Relaxed crystal structures

Ac4Pb3 (I-43d), relaxed in r2SCAN+rVV10:
{"group": "I-43d", "cell": {"a": 10.251}, "sites": [["Ac", "16c", 0.0675, 0.0675, 0.0675], ["Pb", "12a", 0.375, 0, 0.25]]}

Ba4Sn3 (I-43d), relaxed in r2SCAN+rVV10:
{"group": "I-43d", "cell": {"a": 10.502}, "sites": [["Ba", "16c", 0.0779, 0.0779, 0.0779], ["Sn", "12a", 0.375, 0, 0.25]]}

Ba4Ag3 (I-43d), relaxed in PBE:
{"group": "I-43d", "cell": {"a": 10.402}, "sites": [["Ba", "16c", 0.0633, 0.0633, 0.0633], ["Ag", "12a", 0.375, 0, 0.25]]}

Ba4Ag3 (I-43d), relaxed in r2SCAN+rVV10:
{"group": "I-43d", "cell": {"a": 10.226}, "sites": [["Ba", "16c", 0.0646, 0.0646, 0.0646], ["Ag", "12a", 0.375, 0, 0.25]]}

Ba4Hg3 (I-43d), relaxed in PBE:
{"group": "I-43d", "cell": {"a": 10.577}, "sites": [["Ba", "16c", 0.0721, 0.0721, 0.0721], ["Hg", "12a", 0.375, 0, 0.25]]}

Ac4In3 (I-43d), relaxed in PBE:
{"group": "I-43d", "cell": {"a": 10.208}, "sites": [["Ac", "16c", 0.0742, 0.0742, 0.0742], ["In", "12a", 0.375, 0, 0.25]]}

Ac4Sn3 (I-43d), relaxed in r2SCAN+rVV10:
{"group": "I-43d", "cell": {"a": 10.174}, "sites": [["Ac", "16c", 0.0683, 0.0683, 0.0683], ["Sn", "12a", 0.375, 0, 0.25]]}
